Relaxed structures from a DFT study of a vacancy of Ga next to interstitial H in GaN (P63mc)

They can include metastable forms and reference structures, such as a clean host or a free molecule. Learned potentials proposed many of the starting structures, and made any amorphous part.

A periodic cell (Ga149HN150, net moment 2 μB), relaxed in r2SCAN:
300
Lattice="15.919 0 0 -7.9595 13.7863 0 0 0 15.5531" pbc="T T T"
Ga -0.001 1.837 0.001
Ga 3.183 1.838 0.001
Ga 6.367 1.838 0
Ga 9.55 1.839 0
Ga 12.734 1.838 0.001
Ga -1.595 4.594 -0.001
Ga 1.592 4.593 0
Ga 4.776 4.595 0
Ga 7.959 4.595 0
Ga 11.141 4.596 0
Ga -3.189 7.353 -0.001
Ga 3.186 7.353 0.001
Ga 6.368 7.353 0.001
Ga 9.549 7.353 0
Ga -4.779 10.112 0.001
Ga -1.595 10.114 -0.001
Ga 1.591 10.113 -0.001
Ga 4.776 10.111 0.001
Ga 7.958 10.111 0.001
Ga -6.369 12.868 0.001
Ga -3.186 12.869 0
Ga -0.001 12.868 0
Ga 3.183 12.868 0.001
Ga 6.367 12.867 0.001
N -0.001 7.353 1.943
N -0.001 1.837 1.953
N 3.183 1.838 1.953
N 6.367 1.838 1.953
N 9.551 1.838 1.954
N 12.734 1.838 1.954
N -1.593 4.594 1.952
N 1.592 4.595 1.953
N 4.776 4.595 1.953
N 7.959 4.595 1.953
N 11.142 4.595 1.953
N -3.186 7.353 1.952
N 3.184 7.353 1.953
N 6.367 7.353 1.953
N 9.55 7.353 1.953
N -4.778 10.111 1.953
N -1.594 10.111 1.952
N 1.592 10.111 1.952
N 4.776 10.111 1.953
N 7.958 10.11 1.954
N -6.369 12.868 1.954
N -3.185 12.868 1.953
N -0.001 12.868 1.953
N 3.183 12.868 1.954
N 6.367 12.867 1.954
Ga 1.591 0.919 2.592
Ga 4.775 0.919 2.592
Ga 7.959 0.919 2.593
Ga 11.142 0.919 2.593
Ga 14.326 0.919 2.593
Ga -0.001 3.676 2.589
Ga 3.184 3.676 2.591
Ga 6.368 3.676 2.592
Ga 9.551 3.676 2.593
Ga 12.734 3.676 2.592
Ga -1.592 6.435 2.585
Ga 1.589 6.435 2.587
Ga 4.776 6.433 2.591
Ga 7.959 6.433 2.592
Ga 11.142 6.433 2.591
Ga -3.186 9.192 2.589
Ga -0.001 9.19 2.585
Ga 3.183 9.192 2.589
Ga 6.367 9.191 2.592
Ga 9.55 9.191 2.592
Ga -4.777 11.949 2.592
Ga -1.593 11.949 2.591
Ga 1.591 11.949 2.592
Ga 4.775 11.949 2.593
Ga 7.958 11.948 2.593
N 1.591 0.919 4.545
N 4.776 0.919 4.545
N 7.96 0.918 4.546
N 11.143 0.919 4.546
N 14.326 0.919 4.546
N 0 3.676 4.542
N 3.185 3.675 4.544
N 6.368 3.676 4.545
N 9.552 3.676 4.546
N 12.735 3.677 4.544
N -1.593 6.434 4.539
N 1.592 6.433 4.542
N 4.777 6.432 4.544
N 7.96 6.433 4.546
N 11.142 6.433 4.544
N -3.186 9.192 4.54
N -0.001 9.191 4.539
N 3.184 9.191 4.542
N 6.367 9.191 4.545
N 9.55 9.191 4.545
N -4.777 11.949 4.545
N -1.592 11.949 4.544
N 1.591 11.948 4.544
N 4.775 11.948 4.546
N 7.959 11.948 4.546
Ga -0.001 1.838 5.183
Ga 3.184 1.837 5.183
Ga 6.368 1.837 5.184
Ga 9.551 1.838 5.185
Ga 12.735 1.839 5.185
Ga -1.592 4.596 5.18
Ga 1.592 4.593 5.177
Ga 4.777 4.594 5.183
Ga 7.96 4.595 5.184
Ga 11.144 4.596 5.186
Ga -3.185 7.354 5.18
Ga -0.002 7.353 5.175
Ga 3.186 7.353 5.177
Ga 6.368 7.353 5.183
Ga 9.552 7.353 5.185
Ga -4.777 10.11 5.184
Ga -1.594 10.109 5.18
Ga 1.591 10.109 5.18
Ga 4.775 10.11 5.184
Ga 7.959 10.11 5.184
Ga -6.368 12.867 5.184
Ga -3.184 12.866 5.185
Ga -0.001 12.866 5.186
Ga 3.182 12.867 5.185
Ga 6.367 12.867 5.184
N 0 1.838 7.137
N 3.184 1.837 7.137
N 6.368 1.837 7.138
N 9.551 1.838 7.138
N 12.735 1.84 7.138
N -1.588 4.596 7.13
N 1.594 4.592 7.131
N 4.777 4.594 7.137
N 7.961 4.595 7.138
N 11.146 4.597 7.139
N -3.184 7.357 7.129
N 0.002 7.351 7.132
N 3.187 7.352 7.131
N 6.369 7.353 7.137
N 9.552 7.353 7.137
N -4.778 10.111 7.137
N -1.596 10.107 7.129
N 1.593 10.106 7.131
N 4.775 10.11 7.137
N 7.958 10.11 7.137
N -6.369 12.868 7.137
N -3.184 12.866 7.137
N -0.001 12.864 7.139
N 3.182 12.866 7.138
N 6.366 12.868 7.137
Ga 1.592 6.433 7.746
Ga 1.591 0.919 7.776
Ga 4.777 0.917 7.775
Ga 7.96 0.916 7.777
Ga 11.143 0.919 7.775
Ga 14.326 0.92 7.776
Ga -0.001 3.677 7.773
Ga 3.185 3.674 7.773
Ga 6.37 3.675 7.776
Ga 9.554 3.677 7.777
Ga 12.74 3.681 7.778
Ga -1.585 6.442 7.777
Ga 4.778 6.433 7.773
Ga 7.961 6.433 7.775
Ga 11.148 6.437 7.779
Ga -3.185 9.191 7.775
Ga -0.004 9.18 7.777
Ga 3.182 9.191 7.773
Ga 6.367 9.191 7.776
Ga 9.55 9.191 7.776
Ga -4.777 11.948 7.776
Ga -1.593 11.942 7.779
Ga 1.59 11.941 7.778
Ga 4.775 11.948 7.776
Ga 7.958 11.948 7.776
N 1.591 0.919 9.729
N 4.775 0.922 9.729
N 7.96 0.917 9.73
N 11.143 0.919 9.729
N 14.326 0.918 9.73
N 0.002 3.671 9.728
N 3.185 3.676 9.728
N 6.368 3.676 9.729
N 9.553 3.677 9.73
N 12.735 3.67 9.732
N -1.726 6.361 9.685
N 1.654 6.398 9.701
N 4.776 6.432 9.728
N 7.956 6.433 9.729
N 11.131 6.438 9.732
N -3.196 9.197 9.729
N 3.189 9.192 9.728
N 6.367 9.191 9.729
N 9.546 9.193 9.73
N -0.004 9.343 9.685
N 4.776 11.949 9.73
N 7.958 11.949 9.729
N -4.781 11.951 9.73
N -1.602 11.956 9.732
N 1.597 11.951 9.732
H 0.813 6.883 10.027
Ga -0.001 1.833 10.369
Ga 3.184 1.837 10.367
Ga 6.368 1.837 10.368
Ga 9.551 1.838 10.368
Ga 12.735 1.835 10.371
Ga -1.579 4.592 10.382
Ga 1.589 4.57 10.376
Ga 4.778 4.594 10.368
Ga 7.961 4.595 10.368
Ga 11.146 4.6 10.367
Ga -3.185 7.369 10.378
Ga 3.204 7.368 10.376
Ga 6.369 7.353 10.367
Ga 9.545 7.356 10.369
Ga -4.783 10.114 10.369
Ga -1.607 10.102 10.378
Ga 1.601 10.1 10.382
Ga 4.779 10.113 10.369
Ga 7.957 10.111 10.369
Ga -6.37 12.868 10.369
Ga -3.19 12.87 10.369
Ga -0.003 12.862 10.367
Ga 3.187 12.868 10.371
Ga 6.367 12.867 10.369
N -0.001 1.838 12.323
N 3.183 1.838 12.321
N 6.367 1.838 12.321
N 9.551 1.838 12.322
N 12.734 1.836 12.323
N -1.594 4.587 12.327
N 1.594 4.589 12.321
N 4.776 4.595 12.321
N 7.959 4.596 12.321
N 11.142 4.596 12.321
N -3.197 7.358 12.326
N 3.19 7.354 12.321
N 6.367 7.353 12.321
N 9.546 7.355 12.323
N -4.78 10.112 12.323
N -1.603 10.118 12.326
N 1.598 10.116 12.327
N 4.775 10.11 12.323
N 7.957 10.111 12.322
N -6.37 12.868 12.322
N -3.189 12.871 12.323
N -0.001 12.868 12.321
N 3.185 12.869 12.323
N 6.367 12.868 12.322
N -0.004 7.355 12.496
Ga -1.612 6.428 12.944
Ga -0.005 9.211 12.944
Ga 1.591 0.919 12.961
Ga 4.775 0.92 12.961
Ga 7.959 0.919 12.96
Ga 11.142 0.92 12.962
Ga 14.326 0.919 12.962
Ga -0.002 3.676 12.966
Ga 3.187 3.673 12.962
Ga 6.369 3.675 12.96
Ga 9.551 3.676 12.96
Ga 12.731 3.673 12.962
Ga 1.607 6.425 12.95
Ga 4.78 6.432 12.962
Ga 7.958 6.434 12.961
Ga 11.136 6.434 12.961
Ga -3.188 9.193 12.966
Ga 3.183 9.192 12.966
Ga 6.367 9.191 12.961
Ga 9.548 9.192 12.962
Ga -4.779 11.95 12.962
Ga 4.775 11.949 12.962
Ga 7.958 11.949 12.961
Ga -1.596 11.954 12.961
Ga 1.592 11.953 12.962
N 1.591 0.919 14.914
N 4.775 0.921 14.914
N 7.959 0.92 14.914
N 11.142 0.92 14.915
N 14.326 0.919 14.915
N -0.001 3.676 14.917
N 3.184 3.675 14.914
N 6.367 3.676 14.914
N 9.55 3.676 14.914
N 12.732 3.674 14.915
N -1.603 6.43 14.915
N 1.597 6.43 14.915
N 4.776 6.433 14.914
N 7.957 6.433 14.914
N 11.138 6.433 14.914
N -3.187 9.193 14.917
N -0.002 9.202 14.915
N 3.184 9.191 14.917
N 6.367 9.191 14.914
N 9.549 9.191 14.915
N -4.778 11.95 14.915
N 4.775 11.949 14.915
N 7.958 11.949 14.915
N -1.595 11.952 14.914
N 1.592 11.951 14.915
Ga -0.004 7.355 15.535

A periodic cell (Ga149HN150, charge -1, net moment 1 μB), relaxed in r2SCAN:
300
Lattice="15.919 0 0 -7.9595 13.7863 0 0 0 15.5531" pbc="T T T"
Ga 0 1.839 0.002
Ga 3.185 1.837 0.002
Ga 6.368 1.836 -0.001
Ga 9.55 1.837 -0.001
Ga 12.733 1.836 0.001
Ga -1.596 4.598 0.001
Ga 1.595 4.597 0.003
Ga 4.776 4.595 0.001
Ga 7.959 4.595 0
Ga 11.143 4.596 -0.001
Ga 3.183 7.35 0
Ga 6.367 7.352 0
Ga 9.551 7.353 -0.001
Ga 7.958 10.109 0
Ga -6.368 12.866 0
Ga 6.366 12.866 0.001
N -0.001 7.352 1.936
N -1.596 10.113 1.947
N 1.594 10.112 1.948
N -0.001 12.868 1.948
N -0.001 1.835 1.956
N 3.184 1.837 1.956
N 6.368 1.838 1.954
N 9.55 1.838 1.954
N 12.734 1.836 1.955
N -1.593 4.59 1.958
N 1.593 4.59 1.959
N 4.777 4.595 1.956
N 7.959 4.595 1.955
N 11.141 4.595 1.954
N -3.19 7.354 1.954
N 3.188 7.353 1.956
N 6.368 7.353 1.955
N 9.549 7.353 1.954
N -4.78 10.112 1.951
N 4.777 10.111 1.952
N 7.958 10.111 1.954
N -6.369 12.867 1.955
N -3.186 12.868 1.951
N 3.184 12.868 1.952
N 6.367 12.867 1.955
Ga 1.592 0.919 2.594
Ga 4.776 0.918 2.593
Ga 7.959 0.916 2.592
Ga 11.142 0.917 2.593
Ga 14.326 0.919 2.594
Ga 0 3.675 2.591
Ga 3.184 3.676 2.594
Ga 6.367 3.676 2.594
Ga 9.551 3.676 2.594
Ga 12.734 3.676 2.592
Ga -1.589 6.437 2.578
Ga 1.587 6.437 2.58
Ga 4.775 6.434 2.593
Ga 7.959 6.434 2.594
Ga 11.143 6.434 2.59
Ga -3.185 9.193 2.584
Ga -0.001 9.188 2.574
Ga 3.183 9.192 2.587
Ga 6.366 9.192 2.592
Ga 9.551 9.192 2.592
Ga -4.775 11.948 2.591
Ga -1.592 11.947 2.587
Ga 1.59 11.946 2.587
Ga 4.774 11.948 2.591
Ga 7.959 11.948 2.593
N 1.591 0.92 4.547
N 4.775 0.92 4.546
N 7.959 0.919 4.546
N 11.143 0.92 4.546
N 14.326 0.92 4.547
N 0.001 3.675 4.544
N 3.185 3.677 4.548
N 6.368 3.676 4.548
N 9.551 3.677 4.548
N 12.733 3.676 4.545
N -1.594 6.435 4.535
N 1.592 6.435 4.538
N 4.777 6.433 4.546
N 7.959 6.434 4.547
N 11.139 6.433 4.543
N -3.189 9.194 4.534
N -0.001 9.194 4.529
N 3.186 9.192 4.538
N 6.367 9.192 4.546
N 9.55 9.192 4.545
N 4.775 11.949 4.545
N 7.959 11.949 4.547
N -4.777 11.95 4.544
N -1.593 11.952 4.538
N 1.591 11.951 4.539
Ga -0.001 1.84 5.187
Ga 3.184 1.839 5.187
Ga 6.368 1.837 5.186
Ga 9.55 1.837 5.187
Ga 12.734 1.839 5.187
Ga -1.592 4.598 5.175
Ga 1.591 4.599 5.181
Ga 4.776 4.596 5.187
Ga 7.96 4.596 5.187
Ga 11.144 4.597 5.187
Ga -3.185 7.357 5.173
Ga -0.002 7.36 5.173
Ga 3.182 7.355 5.178
Ga 6.367 7.354 5.186
Ga 9.551 7.354 5.186
Ga -4.775 10.111 5.184
Ga -1.593 10.111 5.176
Ga 1.59 10.11 5.177
Ga 4.773 10.11 5.185
Ga 7.959 10.11 5.186
Ga -6.367 12.868 5.186
Ga -3.182 12.866 5.186
Ga -0.001 12.864 5.186
Ga 3.18 12.866 5.186
Ga 6.366 12.868 5.186
N 0 1.841 7.14
N 3.183 1.841 7.14
N 6.368 1.839 7.139
N 9.551 1.839 7.139
N 12.735 1.841 7.139
N -1.589 4.596 7.125
N 1.592 4.6 7.134
N 4.776 4.597 7.14
N 7.96 4.596 7.14
N 11.145 4.599 7.141
N -3.189 7.36 7.12
N -0.001 7.361 7.122
N 3.183 7.354 7.13
N 6.367 7.354 7.139
N 9.551 7.355 7.139
N -4.78 10.113 7.136
N -1.603 10.114 7.114
N 1.599 10.111 7.115
N 4.777 10.111 7.137
N 7.958 10.112 7.139
N -6.37 12.87 7.138
N -3.185 12.87 7.136
N -0.001 12.865 7.137
N 3.183 12.869 7.137
N 6.367 12.869 7.139
Ga -1.582 6.45 7.749
Ga 1.591 0.921 7.779
Ga 4.775 0.918 7.779
Ga 7.959 0.914 7.779
Ga 11.143 0.918 7.778
Ga 14.326 0.922 7.779
Ga -0.001 3.683 7.776
Ga 3.181 3.681 7.779
Ga 6.367 3.676 7.779
Ga 9.554 3.678 7.779
Ga 12.741 3.683 7.779
Ga 1.58 6.448 7.757
Ga 4.771 6.437 7.778
Ga 7.96 6.436 7.778
Ga 11.15 6.44 7.78
Ga -3.179 9.196 7.774
Ga -0.004 9.203 7.809
Ga 3.176 9.194 7.775
Ga 6.365 9.193 7.779
Ga 9.552 9.194 7.779
Ga -4.775 11.95 7.777
Ga -1.593 11.938 7.785
Ga 1.59 11.937 7.784
Ga 4.772 11.949 7.778
Ga 7.958 11.95 7.778
N 1.591 0.921 9.732
N 4.771 0.928 9.731
N 7.959 0.921 9.731
N 11.145 0.924 9.731
N 14.328 0.92 9.732
N 0.003 3.673 9.73
N 3.18 3.682 9.732
N 6.367 3.678 9.732
N 9.553 3.679 9.732
N 12.734 3.671 9.732
N -1.775 6.329 9.653
N 1.645 6.404 9.705
N 4.774 6.435 9.73
N 7.956 6.435 9.731
N 11.133 6.44 9.732
N -3.192 9.201 9.724
N 3.187 9.194 9.725
N 6.366 9.193 9.732
N 9.548 9.195 9.732
N -0.003 9.296 9.673
N -4.781 11.954 9.73
N -1.61 11.964 9.732
N 1.605 11.96 9.731
N 4.778 11.952 9.73
N 7.958 11.95 9.731
H 0.83 6.918 10.066
Ga 0 1.836 10.373
Ga 3.183 1.843 10.371
Ga 6.368 1.837 10.369
Ga 9.55 1.837 10.369
Ga 12.734 1.835 10.374
Ga -1.577 4.58 10.397
Ga 1.585 4.586 10.389
Ga 4.774 4.598 10.372
Ga 7.96 4.597 10.37
Ga 11.147 4.602 10.37
Ga -3.188 7.384 10.388
Ga 3.193 7.373 10.383
Ga 6.364 7.355 10.37
Ga 9.547 7.358 10.372
Ga -4.772 10.115 10.369
Ga -1.557 10.081 10.357
Ga 1.553 10.079 10.36
Ga 4.768 10.113 10.369
Ga 7.957 10.112 10.37
Ga -6.368 12.869 10.371
Ga -3.184 12.87 10.37
Ga -0.002 12.854 10.36
Ga 3.181 12.867 10.371
Ga 6.366 12.867 10.371
N 0 1.837 12.326
N 3.185 1.837 12.325
N 6.368 1.838 12.323
N 9.551 1.838 12.323
N 12.733 1.835 12.326
N -1.595 4.583 12.333
N 1.597 4.585 12.329
N 4.777 4.594 12.325
N 7.959 4.595 12.323
N 11.142 4.595 12.324
N 3.188 7.349 12.325
N -3.19 7.353 12.328
N 6.367 7.352 12.323
N 9.548 7.353 12.324
N -4.778 10.111 12.323
N -1.595 10.11 12.318
N 1.593 10.109 12.319
N 4.775 10.11 12.323
N 7.958 10.11 12.324
N -6.369 12.868 12.324
N -3.186 12.869 12.324
N -0.001 12.867 12.318
N 3.184 12.868 12.325
N 6.367 12.867 12.324
N 0.003 7.327 12.416
Ga -1.556 6.451 12.94
Ga -0.002 9.134 12.908
Ga 1.592 0.92 12.962
Ga 4.776 0.916 12.961
Ga 7.959 0.913 12.957
Ga 11.141 0.916 12.962
Ga 14.326 0.919 12.963
Ga 0.001 3.68 12.969
Ga 3.183 3.677 12.966
Ga 6.368 3.675 12.962
Ga 9.552 3.676 12.961
Ga 12.735 3.677 12.965
Ga 1.559 6.447 12.951
Ga 4.77 6.434 12.963
Ga 7.959 6.434 12.962
Ga 11.148 6.436 12.962
Ga -3.174 9.192 12.957
Ga 3.171 9.189 12.956
Ga 6.364 9.191 12.96
Ga 9.553 9.192 12.96
Ga -4.774 11.947 12.96
Ga -1.589 11.935 12.951
Ga 1.587 11.934 12.952
Ga 4.772 11.946 12.96
Ga 7.959 11.948 12.962
N 1.592 0.918 14.917
N 4.776 0.919 14.916
N 7.959 0.919 14.913
N 11.142 0.918 14.916
N 14.326 0.918 14.917
N 0 3.674 14.922
N 3.187 3.671 14.919
N 6.368 3.675 14.916
N 9.55 3.675 14.915
N 12.731 3.671 14.918
N -1.611 6.421 14.927
N 1.61 6.421 14.932
N 4.781 6.432 14.917
N 7.959 6.433 14.916
N 11.137 6.432 14.916
N -3.187 9.191 14.915
N -0.001 9.202 14.911
N 3.185 9.189 14.914
N 6.368 9.191 14.915
N 9.549 9.191 14.915
N -4.778 11.949 14.915
N 1.593 11.95 14.91
N 4.776 11.948 14.915
N 7.959 11.948 14.916
N -1.594 11.951 14.91
Ga -3.183 7.349 15.549
Ga -0.002 7.352 15.509
Ga -4.774 10.109 15.55
Ga -1.585 10.107 15.541
Ga 1.583 10.106 15.541
Ga -3.182 12.865 15.549
Ga -0.001 12.863 15.546
Ga 3.18 12.864 15.55
Ga 4.772 10.108 15.55

A periodic cell (Ga149HN150, charge -2), relaxed in r2SCAN:
300
Lattice="15.919 0 0 -7.9595 13.7863 0 0 0 15.5531" pbc="T T T"
Ga 9.55 1.837 -0.001
Ga 12.733 1.837 0
Ga -1.595 4.596 0.003
Ga 7.957 4.595 -0.001
Ga 11.143 4.596 0
Ga -3.185 7.35 0.003
Ga 9.549 7.352 0
Ga 7.957 10.109 -0.001
Ga -6.368 12.867 0
Ga 6.365 12.866 -0.001
N 4.777 4.595 1.949
N -0.001 7.352 1.926
N 3.189 7.354 1.947
N 1.595 10.114 1.947
N 4.778 10.112 1.949
N -0.001 12.869 1.949
N -0.001 1.835 1.953
N 3.184 1.836 1.953
N 6.368 1.839 1.954
N 9.551 1.838 1.955
N 12.734 1.837 1.956
N -1.594 4.589 1.959
N 1.592 4.589 1.951
N 7.959 4.595 1.955
N 11.142 4.595 1.956
N -3.191 7.355 1.959
N 6.369 7.353 1.951
N 9.549 7.353 1.956
N -4.78 10.112 1.953
N -1.598 10.114 1.951
N 7.959 10.11 1.954
N -6.369 12.867 1.955
N -3.186 12.869 1.953
N 3.184 12.869 1.951
N 6.367 12.867 1.954
Ga 1.592 0.92 2.593
Ga 4.775 0.919 2.593
Ga 7.958 0.917 2.594
Ga 11.143 0.917 2.594
Ga 14.327 0.919 2.594
Ga 0.001 3.676 2.59
Ga 3.182 3.678 2.589
Ga 6.365 3.677 2.594
Ga 9.551 3.676 2.595
Ga 12.736 3.677 2.596
Ga -1.585 6.438 2.578
Ga 1.587 6.437 2.572
Ga 4.772 6.434 2.588
Ga 7.957 6.435 2.594
Ga 11.144 6.435 2.596
Ga -3.184 9.192 2.59
Ga 0 9.185 2.572
Ga 3.182 9.19 2.583
Ga 6.365 9.19 2.591
Ga 9.551 9.191 2.594
Ga -4.775 11.948 2.593
Ga -1.591 11.947 2.589
Ga 1.591 11.946 2.588
Ga 4.773 11.947 2.591
Ga 7.958 11.948 2.594
N 1.592 0.919 4.545
N 4.775 0.919 4.545
N 7.959 0.919 4.547
N 11.143 0.92 4.547
N 14.327 0.919 4.547
N -0.002 3.674 4.539
N 3.186 3.675 4.539
N 6.367 3.677 4.547
N 9.551 3.676 4.548
N 12.733 3.676 4.548
N -1.59 6.435 4.534
N 1.594 6.434 4.525
N 4.779 6.432 4.538
N 7.96 6.434 4.547
N 11.142 6.433 4.548
N -3.188 9.191 4.539
N 0 9.193 4.525
N 3.187 9.193 4.531
N 6.368 9.191 4.544
N 9.551 9.191 4.547
N -4.776 11.949 4.545
N 4.775 11.949 4.544
N 7.959 11.948 4.547
N -1.592 11.952 4.539
N 1.591 11.952 4.538
Ga 0 1.842 5.188
Ga 3.184 1.842 5.188
Ga 6.367 1.838 5.189
Ga 9.55 1.837 5.189
Ga 12.735 1.839 5.189
Ga -1.588 4.601 5.182
Ga 1.591 4.601 5.181
Ga 4.772 4.599 5.19
Ga 7.958 4.596 5.189
Ga 11.144 4.596 5.19
Ga -3.178 7.354 5.182
Ga 0.008 7.358 5.183
Ga 3.18 7.354 5.18
Ga 6.363 7.352 5.189
Ga 9.552 7.353 5.189
Ga -4.773 10.109 5.188
Ga -1.588 10.107 5.181
Ga 1.591 10.107 5.18
Ga 4.77 10.107 5.187
Ga 7.958 10.109 5.188
Ga -6.367 12.868 5.187
Ga -3.181 12.866 5.188
Ga 0 12.863 5.19
Ga 3.18 12.864 5.189
Ga 6.365 12.867 5.188
N -0.001 1.837 7.138
N 3.184 1.838 7.137
N 6.368 1.839 7.14
N 9.551 1.839 7.14
N 12.736 1.841 7.141
N -1.591 4.599 7.132
N 1.589 4.587 7.114
N 4.773 4.598 7.139
N 7.96 4.596 7.14
N 11.144 4.596 7.142
N -3.18 7.353 7.132
N 0.009 7.359 7.117
N 3.19 7.36 7.113
N 6.369 7.352 7.138
N 9.554 7.353 7.141
N -4.778 10.11 7.138
N -1.601 10.112 7.114
N 1.601 10.112 7.113
N 4.779 10.112 7.135
N 7.96 10.11 7.139
N -6.368 12.867 7.139
N -3.184 12.868 7.137
N 0 12.865 7.139
N 3.184 12.869 7.138
N 6.367 12.868 7.139
Ga 1.593 0.922 7.779
Ga 4.774 0.918 7.781
Ga 7.959 0.913 7.782
Ga 11.144 0.917 7.781
Ga 14.329 0.921 7.781
Ga 0.008 3.685 7.777
Ga 3.171 3.686 7.789
Ga 6.361 3.68 7.782
Ga 9.552 3.677 7.782
Ga 12.744 3.683 7.781
Ga 1.593 6.438 7.825
Ga 4.76 6.442 7.791
Ga 7.958 6.436 7.781
Ga 11.153 6.438 7.781
Ga -1.563 6.451 7.759
Ga -3.172 9.194 7.777
Ga 0.004 9.19 7.825
Ga 3.174 9.186 7.778
Ga 6.363 9.19 7.78
Ga 9.553 9.192 7.781
Ga -4.773 11.949 7.779
Ga -1.59 11.933 7.789
Ga 1.59 11.931 7.791
Ga 4.772 11.946 7.78
Ga 7.959 11.948 7.779
N 1.592 0.913 9.732
N 4.776 0.92 9.732
N 7.962 0.922 9.733
N 11.151 0.929 9.733
N 14.329 0.918 9.733
N 3.196 3.644 9.733
N 0.004 3.667 9.727
N 6.371 3.678 9.733
N 9.557 3.68 9.734
N 12.744 3.684 9.733
N -1.636 6.409 9.705
N 1.695 6.356 9.677
N 4.801 6.442 9.735
N 7.972 6.436 9.733
N 11.154 6.438 9.733
N -3.191 9.199 9.727
N 3.186 9.193 9.723
N 6.371 9.195 9.732
N 9.551 9.194 9.733
N -0.016 9.32 9.677
N 4.78 11.949 9.732
N 7.959 11.948 9.732
N -4.781 11.951 9.732
N -1.614 11.976 9.733
N 1.611 11.967 9.735
H -0.791 6.896 10.043
Ga 0.006 1.844 10.37
Ga 3.187 1.836 10.372
Ga 6.367 1.838 10.367
Ga 9.553 1.838 10.368
Ga 12.74 1.846 10.37
Ga -1.567 4.592 10.382
Ga 1.596 4.638 10.357
Ga 4.762 4.605 10.358
Ga 7.959 4.598 10.368
Ga 11.152 4.601 10.371
Ga 3.121 7.336 10.351
Ga -3.175 7.377 10.382
Ga 6.368 7.353 10.369
Ga 9.56 7.354 10.37
Ga -4.769 10.113 10.37
Ga -1.553 10.093 10.357
Ga 1.545 10.065 10.351
Ga 4.759 10.101 10.365
Ga 7.957 10.109 10.37
Ga -6.369 12.867 10.37
Ga -3.184 12.872 10.372
Ga 0.002 12.851 10.358
Ga 3.183 12.868 10.369
Ga 6.365 12.866 10.37
N -0.001 1.836 12.325
N 3.184 1.833 12.328
N 6.367 1.839 12.323
N 9.551 1.839 12.324
N 12.734 1.838 12.325
N -1.597 4.588 12.327
N 1.594 4.583 12.322
N 4.776 4.594 12.319
N 7.96 4.596 12.324
N 11.142 4.595 12.326
N -3.194 7.353 12.327
N 3.185 7.352 12.318
N 6.371 7.353 12.325
N 9.55 7.352 12.325
N -4.779 10.111 12.325
N -1.602 10.119 12.322
N 1.592 10.113 12.318
N 4.775 10.11 12.322
N 7.959 10.11 12.325
N -6.37 12.866 12.325
N -3.189 12.871 12.328
N -0.001 12.869 12.319
N 3.186 12.871 12.325
N 6.367 12.867 12.325
N -0.021 7.341 12.459
Ga 4.761 6.438 12.947
Ga 1.547 6.454 12.91
Ga -0.005 9.142 12.91
Ga 3.167 9.182 12.945
Ga 1.588 11.933 12.947
Ga 1.592 0.921 12.96
Ga 4.775 0.919 12.961
Ga 7.959 0.914 12.956
Ga 11.143 0.917 12.96
Ga 14.327 0.921 12.96
Ga 0.006 3.687 12.956
Ga 3.176 3.682 12.953
Ga 6.362 3.679 12.956
Ga 9.551 3.677 12.96
Ga 12.739 3.679 12.962
Ga -1.564 6.45 12.955
Ga 7.957 6.435 12.96
Ga 11.148 6.436 12.962
Ga -3.172 9.191 12.956
Ga 6.361 9.19 12.957
Ga 9.553 9.191 12.96
Ga -4.775 11.948 12.96
Ga -1.591 11.939 12.953
Ga 4.771 11.944 12.957
Ga 7.958 11.948 12.961
N 1.591 0.917 14.917
N 4.776 0.92 14.917
N 7.959 0.921 14.913
N 11.142 0.92 14.916
N 14.326 0.918 14.916
N -0.003 3.674 14.917
N 3.187 3.671 14.913
N 6.368 3.676 14.913
N 9.55 3.676 14.916
N 12.73 3.67 14.918
N -1.62 6.418 14.94
N 1.609 6.421 14.919
N 4.781 6.433 14.909
N 7.959 6.433 14.916
N 11.135 6.432 14.918
N -3.188 9.191 14.917
N -0.003 9.213 14.919
N 3.184 9.192 14.91
N 6.368 9.192 14.914
N 9.549 9.191 14.916
N -4.778 11.949 14.917
N 4.776 11.949 14.914
N 7.958 11.948 14.917
N -1.596 11.954 14.913
N 1.593 11.954 14.909
Ga 1.594 4.602 15.544
Ga 4.773 4.597 15.546
Ga 3.178 7.348 15.54
Ga 0 7.353 15.491
Ga 6.364 7.352 15.548
Ga -1.586 10.109 15.544
Ga 1.584 10.108 15.54
Ga 4.769 10.107 15.546
Ga 0 12.864 15.546
Ga 3.18 12.865 15.548
Ga -0.001 1.842 15.551
Ga 3.184 1.84 15.551
Ga 6.368 1.839 15.551
Ga -4.774 10.108 15.551
Ga -3.183 12.867 15.551
